Relaxed crystal structures

Ga5Si2As5Te4 (C222), relaxed in r2SCAN+rVV10:
{"group": "C222", "cell": {"a": 5.62, "b": 52.761, "c": 5.621}, "sites": [["Ga", "2a", 0, 0, 0], ["Ga", "2c", 0.5, 0, 0.5], ["Ga", "4h", 0, 0.0553, 0.5], ["Ga", "4g", 0, 0.6681, 0], ["Ga", "4g", 0, 0.2229, 0], ["Ga", "4h", 0, 0.7234, 0.5], ["Si", "4g", 0, 0.5531, 0], ["Si", "4h", 0, 0.1699, 0.5], ["As", "8l", 0.2513, 0.027, 0.2487], ["As", "8l", 0.2477, 0.1961, 0.7463], ["As", "4k", 0.25, 0.25, 0.2466], ["Te", "8l", 0.2649, 0.084, 0.7649], ["Te", "8l", 0.2357, 0.1392, 0.2638]]}

Ga5Si2As5Se4 (C2), relaxed in r2SCAN+rVV10:
{"group": "C2", "cell": {"a": 5.453, "b": 51.029, "c": 5.454, "beta": 90}, "sites": [["Ga", "2a", 0, 0, 0], ["Ga", "2b", 0, 0.5, 0.5], ["Ga", "2b", 0, 0.0576, 0.5], ["Ga", "2a", 0, 0.4428, 0], ["Ga", "2a", 0, 0.6624, 0], ["Ga", "2a", 0, 0.2199, 0], ["Ga", "2b", 0, 0.7205, 0.5], ["Ga", "2a", 0, 0.7774, 0], ["Ga", "2b", 0, 0.2769, 0.5], ["Ga", "2a", 0, 0.3346, 0], ["Si", "2a", 0, 0.5565, 0], ["Si", "2b", 0, 0.9432, 0.5], ["Si", "2b", 0, 0.1639, 0.5], ["Si", "2b", 0, 0.8338, 0.5], ["As", "4c", 0.2547, 0.0285, 0.2452], ["As", "4c", 0.2444, 0.9715, 0.7443], ["As", "4c", 0.248, 0.1917, 0.746], ["As", "4c", 0.2496, 0.2487, 0.2463], ["As", "4c", 0.2534, 0.3057, 0.745], ["Se", "4c", 0.2667, 0.0837, 0.7664], ["Se", "4c", 0.7644, 0.9164, 0.7356], ["Se", "4c", 0.2319, 0.1366, 0.2668], ["Se", "4c", 0.2656, 0.3608, 0.2648]]}

GaGeAsSe (R3m), relaxed in r2SCAN+rVV10:
{"group": "R3m", "cell": {"a": 3.808, "c": 23.723}, "sites": [["Ga", "3a", 0, 0, 0], ["As", "3a", 0, 0, 0.1009], ["Se", "3a", 0, 0, 0.2866], ["Ge", "3a", 0, 0, 0.8181]]}

ZnGa12As2Te13 (Cm), relaxed in r2SCAN+rVV10:
{"group": "Cm", "cell": {"a": 7.135, "b": 12.335, "c": 19.163, "beta": 104.66}, "sites": [["Te", "2a", 0, 0, 0], ["Te", "4b", 0.0057, 0.3347, 0.0012], ["Zn", "2a", 0.3718, 0, 0.0628], ["Ga", "4b", 0.3799, 0.3312, 0.0599], ["Te", "2a", 0.5026, 0, 0.2027], ["Te", "4b", 0.4621, 0.3482, 0.2019], ["Ga", "4b", 0.8432, 0.3328, 0.249], ["Te", "2a", 0.931, 0, 0.3793], ["Te", "4b", 0.9069, 0.3446, 0.3892], ["Ga", "4b", 0.2937, 0.3416, 0.4367], ["Te", "2a", 0.3706, 0, 0.557], ["As", "4b", 0.3751, 0.333, 0.5676], ["Ga", "2a", 0.7544, 0, 0.6161], ["Ga", "4b", 0.7348, 0.3275, 0.6152], ["Ga", "2a", 0.8368, 0, 0.7476], ["Ga", "4b", 0.8299, 0.3316, 0.747], ["Te", "2a", 0.5423, 0, 0.8118], ["Te", "4b", 0.5462, 0.3331, 0.8161]]}

Zn2Ga10SiAs2Te13 (P1), relaxed in r2SCAN:
{"group": "P1", "cell": {"a": 7.173, "b": 7.166, "c": 19.541, "alpha": 82.55, "beta": 104.68, "gamma": 120.09}, "sites": [["Te", "1a", 0, 0, 0], ["Te", "1a", 0.3369, 0.6681, 0.0011], ["Te", "1a", 0.6723, 0.3331, 0.0021], ["Zn", "1a", 0.3731, 0, 0.0628], ["Ga", "1a", 0.7088, 0.6647, 0.0588], ["Ga", "1a", 0.0475, 0.3345, 0.0597], ["Te", "1a", 0.4999, -0.0041, 0.2001], ["Te", "1a", 0.8059, 0.6969, 0.1974], ["Te", "1a", 0.1104, 0.3, 0.1985], ["Zn", "1a", 0.1631, 0.6604, 0.2374], ["Ga", "1a", 0.5022, 0.3322, 0.2347], ["Te", "1a", 0.9215, 0.0168, 0.3776], ["Te", "1a", 0.2376, 0.6736, 0.3808], ["Te", "1a", 0.5768, 0.3269, 0.3801], ["Ga", "1a", 0.6236, 0.683, 0.4322], ["Si", "1a", 0.9485, 0.3308, 0.4292], ["Te", "1a", 0.36, 0.0045, 0.5468], ["As", "1a", 0.7005, 0.6687, 0.5599], ["As", "1a", 0.03, 0.3383, 0.5549], ["Ga", "1a", 0.7417, 0.0031, 0.6047], ["Ga", "1a", 0.0556, 0.6607, 0.6047], ["Ga", "1a", 0.3967, 0.3455, 0.6045], ["Ga", "1a", 0.8286, 0.0063, 0.7344], ["Ga", "1a", 0.152, 0.6624, 0.7343], ["Ga", "1a", 0.4827, 0.338, 0.7342], ["Te", "1a", 0.5306, 0.002, 0.7963], ["Te", "1a", 0.8658, 0.6679, 0.7995], ["Te", "1a", 0.2019, 0.3351, 0.8033]]}

Zn2Ga10SiAs2Te13 (P1), relaxed in r2SCAN+rVV10:
{"group": "P1", "cell": {"a": 7.128, "b": 7.122, "c": 19.16, "alpha": 82.49, "beta": 104.83, "gamma": 120.08}, "sites": [["Te", "1a", 0, 0, 0], ["Te", "1a", 0.3364, 0.6688, 0.0012], ["Te", "1a", 0.6712, 0.3329, 0.0022], ["Zn", "1a", 0.3735, 0.0002, 0.0643], ["Ga", "1a", 0.7093, 0.6651, 0.0604], ["Ga", "1a", 0.0476, 0.3345, 0.0611], ["Te", "1a", 0.5044, -0.0045, 0.2037], ["Te", "1a", 0.8082, 0.6991, 0.2014], ["Te", "1a", 0.1099, 0.2976, 0.2022], ["Zn", "1a", 0.1656, 0.6604, 0.2414], ["Ga", "1a", 0.5041, 0.3316, 0.2387], ["Te", "1a", 0.9283, 0.0165, 0.3821], ["Te", "1a", 0.2421, 0.6773, 0.3867], ["Te", "1a", 0.5773, 0.3229, 0.3861], ["Ga", "1a", 0.6286, 0.6829, 0.4381], ["Si", "1a", 0.9531, 0.3303, 0.4352], ["Te", "1a", 0.3649, 0.0042, 0.5537], ["As", "1a", 0.7065, 0.6686, 0.5681], ["As", "1a", 0.0359, 0.3376, 0.5631], ["Ga", "1a", 0.7473, 0.0028, 0.6137], ["Ga", "1a", 0.0625, 0.6608, 0.6136], ["Ga", "1a", 0.403, 0.3447, 0.6134], ["Ga", "1a", 0.8357, 0.006, 0.7454], ["Ga", "1a", 0.1598, 0.6622, 0.7453], ["Ga", "1a", 0.4901, 0.3374, 0.7452], ["Te", "1a", 0.539, 0.0017, 0.8092], ["Te", "1a", 0.8743, 0.6676, 0.8121], ["Te", "1a", 0.2104, 0.3347, 0.8159]]}

Zn2Ga9AlSiAs2Te11Se2 (P1), relaxed in r2SCAN+rVV10:
{"group": "P1", "cell": {"a": 7.071, "b": 7.05, "c": 19.098, "alpha": 82.46, "beta": 104.76, "gamma": 120.13}, "sites": [["Te", "1a", 0, 0, 0], ["Te", "1a", 0.332, 0.6683, 0.0004], ["Te", "1a", 0.6668, 0.3308, 0.0013], ["Zn", "1a", 0.3735, -0.001, 0.0661], ["Ga", "1a", 0.7057, 0.6641, 0.0601], ["Ga", "1a", 0.0443, 0.3335, 0.0618], ["Te", "1a", 0.5059, -0.0047, 0.2059], ["Te", "1a", 0.8034, 0.7013, 0.201], ["Te", "1a", 0.1026, 0.2949, 0.203], ["Zn", "1a", 0.1608, 0.6611, 0.2422], ["Ga", "1a", 0.4989, 0.3316, 0.239], ["Se", "1a", 0.9153, 0.0247, 0.388], ["Te", "1a", 0.2344, 0.6776, 0.3873], ["Te", "1a", 0.5742, 0.331, 0.3864], ["Al", "1a", 0.6342, 0.7031, 0.4352], ["Si", "1a", 0.9451, 0.3205, 0.4347], ["Se", "1a", 0.3647, 0.0053, 0.556], ["As", "1a", 0.7044, 0.6721, 0.5652], ["As", "1a", 0.0325, 0.3368, 0.5622], ["Ga", "1a", 0.7268, 0.0022, 0.6112], ["Ga", "1a", 0.0736, 0.6788, 0.6102], ["Ga", "1a", 0.401, 0.3312, 0.6097], ["Ga", "1a", 0.8242, 0.0067, 0.7431], ["Ga", "1a", 0.1618, 0.6695, 0.7423], ["Ga", "1a", 0.4866, 0.3325, 0.742], ["Te", "1a", 0.5377, 0.0025, 0.8117], ["Te", "1a", 0.8696, 0.6683, 0.8082], ["Te", "1a", 0.206, 0.3357, 0.8117]]}

ZnGa12As2Se13 (Cm), relaxed in r2SCAN:
{"group": "Cm", "cell": {"a": 6.713, "b": 11.594, "c": 18.396, "beta": 104.4}, "sites": [["Se", "2a", 0, 0, 0], ["Se", "4b", 0.0109, 0.3324, 0.0005], ["Zn", "2a", 0.3725, 0, 0.0557], ["Ga", "4b", 0.3793, 0.3314, 0.0542], ["Se", "2a", 0.4868, 0, 0.1925], ["Se", "4b", 0.4613, 0.3425, 0.1911], ["Ga", "4b", 0.8366, 0.3339, 0.2372], ["Se", "2a", 0.917, 0, 0.3627], ["Se", "4b", 0.9047, 0.3392, 0.3711], ["Ga", "4b", 0.2871, 0.3436, 0.4175], ["Se", "2a", 0.3631, 0, 0.5441], ["As", "4b", 0.367, 0.3327, 0.5529], ["Ga", "2a", 0.7309, 0, 0.6058], ["Ga", "4b", 0.7393, 0.3372, 0.6053], ["Ga", "2a", 0.8288, 0, 0.743], ["Ga", "4b", 0.832, 0.3347, 0.7427], ["Se", "2a", 0.5414, 0, 0.8073], ["Se", "4b", 0.5405, 0.3332, 0.8053]]}

ZnGa10Al2As2Se13 (Cm), relaxed in r2SCAN+rVV10:
{"group": "Cm", "cell": {"a": 6.677, "b": 11.535, "c": 18.085, "beta": 104.57}, "sites": [["Se", "2a", 0, 0, 0], ["Se", "4b", 0.0093, 0.3327, 0.0002], ["Zn", "2a", 0.3735, 0, 0.057], ["Ga", "4b", 0.3786, 0.3316, 0.055], ["Se", "2a", 0.4851, 0, 0.1961], ["Se", "4b", 0.4633, 0.3409, 0.1946], ["Al", "4b", 0.837, 0.3341, 0.2409], ["Se", "2a", 0.9234, 0, 0.3673], ["Se", "4b", 0.9071, 0.3399, 0.376], ["Ga", "4b", 0.291, 0.3438, 0.4231], ["Se", "2a", 0.3657, 0, 0.5496], ["As", "4b", 0.3712, 0.3328, 0.5603], ["Ga", "2a", 0.7337, 0, 0.6137], ["Ga", "4b", 0.7445, 0.3379, 0.6132], ["Ga", "2a", 0.8337, 0, 0.7529], ["Ga", "4b", 0.8383, 0.335, 0.7525], ["Se", "2a", 0.5484, 0, 0.8192], ["Se", "4b", 0.5474, 0.3333, 0.8165]]}
